Relaxed structures: I4/m Nb5Se4(110) on C2/m AlWO4(20-1)

3 cells of Nb5Se4(110) on 2 of AlWO4(20-1), with [1-1-1] along [1-12]; the film is strained by +3.8% and −4.2% in the plane and +0.1% along its normal. The learned potential PET-MAD placed the film on the substrate, for up to three pairs of terminations. DFT then relaxed up to 6 Å on each side of the interface, with the rest of the substrate held and the rest of the film rigid, and the same atoms of each slab alone.

The interface (28 Al, 30 Nb, 112 O, 24 Se and 28 W atoms), relaxed in r2SCAN+rVV10:
222
Lattice="-2.8548 6.3002 0 -8.5644 -6.3002 0 0 0 50.4" pbc="T T F"
O -8.562 -6.273 7.011
O -5.707 0.028 7.011
O -8.565 -0.061 7.262
O -2.855 -0.06 7.262
O -7.156 -4.365 8.387
O -10.029 -1.997 8.381
O -7.101 -1.995 8.381
O -4.319 -1.997 8.381
W -10.089 -0.036 8.4
W -7.036 -0.036 8.404
W -4.379 -0.036 8.4
W -1.326 -0.036 8.404
O -7.118 1.933 8.386
O -4.301 1.936 8.387
O -1.408 1.933 8.386
O -4.246 4.305 8.381
Al -8.565 -3.153 8.587
Al -5.71 3.148 8.587
Al -5.71 -3.223 8.747
Al -2.855 3.077 8.747
O -8.565 -0.003 9.757
O -2.855 -0.003 9.757
O -5.711 -0.047 9.882
O -2.856 6.253 9.882
O -8.567 -3.142 10.359
O -5.712 3.159 10.359
O -5.708 -3.193 10.532
O -2.854 3.108 10.532
Al -8.565 0.025 11.683
Al -2.856 0.025 11.683
O -7.178 -5.074 11.775
W -9.863 -3.167 11.845
W -7.265 -3.167 11.846
O -9.964 -1.261 11.779
O -7.165 -1.261 11.778
O -4.254 -1.261 11.779
O -7.098 1.225 11.776
O -4.323 1.226 11.775
O -1.389 1.225 11.776
W -7.008 3.133 11.845
W -4.41 3.134 11.846
O -4.311 5.04 11.778
Al -5.71 -0.058 11.889
Al -2.856 6.242 11.889
O -5.71 -3.154 13.124
O -2.855 3.146 13.124
O -8.564 -3.188 13.313
O -5.71 3.112 13.313
O -8.564 0.006 13.614
O -2.855 0.006 13.614
O -5.71 -0.028 13.803
O -2.855 6.273 13.803
Al -5.71 -3.134 14.997
Al -2.855 3.166 14.997
O -7.116 -4.414 15.106
O -9.971 -1.914 15.096
O -7.158 -1.914 15.096
O -4.261 -1.914 15.096
W -9.867 -0.014 15.101
W -7.262 -0.014 15.101
W -4.157 -0.014 15.101
W -1.552 -0.014 15.101
O -7.158 1.886 15.106
O -4.261 1.886 15.106
O -1.448 1.886 15.106
O -4.303 4.386 15.096
Al -8.564 -3.194 15.205
Al -5.71 3.106 15.205
O -5.71 -0.001 16.4
O 0 -0.001 16.4
O -8.564 -0.035 16.588
O -2.855 -0.035 16.588
O -5.71 -3.14 16.889
O -2.855 3.16 16.889
O -8.564 -3.174 17.078
O -5.71 3.126 17.078
Al -8.564 -6.281 18.273
Al -5.71 0.02 18.273
O -7.116 -5.061 18.372
W -7.012 -3.161 18.376
W -4.407 -3.161 18.376
O -10.013 -1.26 18.381
O -7.116 -1.26 18.381
O -4.303 -1.26 18.381
O -7.158 1.239 18.372
O -4.261 1.239 18.372
O -1.448 1.239 18.372
W -4.157 3.14 18.376
W -1.552 3.14 18.376
O -4.261 5.04 18.381
Al -8.564 -0.041 18.48
Al -2.855 -0.041 18.48
O -8.564 -3.147 19.675
O -5.71 3.153 19.675
O -5.71 -3.181 19.863
O -2.855 3.119 19.863
O -8.564 -6.287 20.165
O -5.71 0.014 20.165
O -8.564 -0.021 20.353
O -2.855 -0.021 20.353
Al -8.564 -3.127 21.548
Al -5.71 3.173 21.548
O -10.013 -1.907 21.647
O -7.116 -1.907 21.647
O -4.303 -1.907 21.647
O -4.261 4.393 21.647
O -7.158 -4.407 21.657
W -10.117 -0.007 21.652
W -7.012 -0.007 21.652
W -4.407 -0.007 21.652
W -1.302 -0.007 21.652
O -7.116 1.893 21.657
O -4.303 1.893 21.657
O -1.407 1.893 21.657
Al -5.71 -3.187 21.756
Al -2.855 3.113 21.756
O -8.564 0.006 22.95
O -2.855 0.006 22.95
O -5.71 -0.028 23.139
O -2.855 6.273 23.139
O -8.564 -3.133 23.44
O -5.71 3.167 23.44
O -5.71 -3.167 23.629
O -2.855 3.133 23.629
W -9.862 -3.152 24.916
W -7.275 -3.151 24.91
Al -8.572 0.031 24.857
Al -2.845 0.029 24.859
O -4.294 1.247 24.947
W -7.005 3.147 24.906
W -4.407 3.147 24.911
O -7.164 -5.054 24.958
O -4.249 -1.253 24.958
O -9.974 -1.248 24.974
O -7.168 -1.248 24.967
O -7.119 1.246 24.952
O -1.402 1.246 24.952
O -4.297 5.047 24.966
Al -5.706 -0.035 25.062
Al -2.856 6.27 25.097
O -5.712 -3.137 26.201
O -2.852 3.166 26.227
O -8.57 -3.183 26.42
O -5.704 3.121 26.405
O -8.592 0.031 26.803
O -2.816 0.017 26.793
O -5.683 -0.004 26.938
O -0.018 0.016 27.021
Al -5.71 -3.082 27.98
Al -2.857 3.202 28.029
Al -8.573 -3.154 28.208
Al -5.697 3.123 28.188
O -4.276 -1.961 28.342
O -7.149 -1.933 28.323
W -9.85 0.041 28.341
W -7.259 0.032 28.285
W -4.118 0.002 28.28
O -7.086 -4.312 28.409
O -9.994 -1.907 28.383
W -1.575 0.02 28.354
O -7.194 1.982 28.36
O -4.229 1.977 28.39
O -1.475 1.998 28.432
O -4.275 4.356 28.396
O -5.705 0.121 29.419
O -8.56 -6.093 29.707
O -2.904 -0.34 29.842
O -8.507 -0.106 29.767
Se -8.374 -2.714 31.585
Nb -8.677 -5.33 31.716
Se -2.635 1.691 31.674
Nb -2.916 -0.929 31.811
Se -5.523 -0.608 31.774
Nb -5.795 -3.167 32.026
Se -8.949 0.586 32.434
Se -6.046 2.781 32.379
Se -3.255 4.802 32.4
Nb -7.372 -1.149 33.579
Nb -4.466 1.03 33.572
Nb -1.694 3.138 33.62
Nb -7.522 -3.888 34.014
Nb -1.737 0.378 33.996
Nb -4.572 -1.744 34.059
Nb -7.603 1.818 34.442
Nb -10.452 -0.329 34.475
Nb -4.67 3.916 34.487
Se -8.843 -2.048 35.608
Se -6.003 0.054 35.566
Se -3.146 2.155 35.613
Nb -9.138 -4.58 36.268
Nb -6.283 -2.48 36.268
Nb -3.429 -0.38 36.268
Se -9.338 1.185 36.411
Se -6.483 3.285 36.411
Se -3.628 5.386 36.411
Se -6.973 -1.603 38.638
Se -4.119 0.497 38.638
Se -1.264 2.597 38.638
Nb -7.176 -4.241 38.787
Nb -4.321 -2.141 38.787
Nb -1.466 -0.041 38.787
Se -10.327 -0.469 39.412
Se -7.472 1.631 39.412
Se -4.617 3.731 39.412
Nb -8.753 -2.199 40.571
Nb -5.898 -0.099 40.571
Nb -3.043 2.001 40.571
Nb -8.844 -4.971 40.989
Nb -5.989 -2.871 40.989
Nb -3.134 -0.771 40.989
Nb -8.943 0.673 41.453
Nb -6.088 2.773 41.453
Nb -3.233 4.873 41.453
Se -7.388 -1.035 42.65
Se -4.533 1.065 42.65
Se -1.678 3.165 42.65
Nb -7.668 -3.588 42.985
Nb -4.813 -1.488 42.985
Nb -1.958 0.612 42.985
Se -10.783 0.122 43.424
Se -7.928 2.222 43.424
Se -5.073 4.322 43.424

The strained slab of I4/m Nb5Se4(110) alone (30 Nb and 24 Se atoms), relaxed in r2SCAN+rVV10:
54
Lattice="-2.8548 6.3002 0 -8.5644 -6.3002 0 0 0 25.6" pbc="T T F"
Se -8.325 -2.649 6.841
Se -5.47 -0.549 6.841
Se -2.615 1.551 6.841
Nb -8.589 -5.222 7.293
Nb -5.735 -3.122 7.293
Nb -2.88 -1.023 7.293
Se -8.872 0.622 7.633
Se -6.017 2.722 7.632
Se -3.163 4.822 7.632
Nb -7.317 -1.087 8.834
Nb -4.462 1.013 8.834
Nb -1.607 3.113 8.835
Nb -7.448 -3.814 9.314
Nb -4.593 -1.714 9.315
Nb -1.738 0.386 9.314
Nb -10.422 -0.262 9.724
Nb -7.566 1.838 9.724
Nb -4.712 3.938 9.724
Se -8.836 -2.008 10.85
Se -5.981 0.092 10.85
Se -3.126 2.192 10.849
Nb -9.125 -4.541 11.539
Nb -6.27 -2.441 11.539
Nb -3.415 -0.341 11.539
Se -9.324 1.224 11.683
Se -6.469 3.324 11.683
Se -3.615 5.425 11.683
Se -6.96 -1.564 13.91
Se -4.105 0.536 13.91
Se -1.25 2.636 13.91
Nb -7.162 -4.202 14.058
Nb -4.307 -2.102 14.058
Nb -1.452 -0.002 14.058
Se -10.313 -0.43 14.683
Se -7.458 1.67 14.683
Se -4.604 3.77 14.683
Nb -8.739 -2.16 15.842
Nb -5.884 -0.06 15.842
Nb -3.03 2.04 15.842
Nb -8.83 -4.932 16.261
Nb -5.976 -2.832 16.261
Nb -3.121 -0.732 16.261
Nb -8.929 0.712 16.725
Nb -6.074 2.812 16.725
Nb -3.219 4.912 16.725
Se -7.374 -0.996 17.922
Se -4.519 1.104 17.922
Se -1.665 3.204 17.922
Nb -7.654 -3.549 18.256
Nb -4.799 -1.449 18.256
Nb -1.945 0.651 18.256
Se -10.769 0.161 18.695
Se -7.914 2.261 18.695
Se -5.06 4.361 18.695
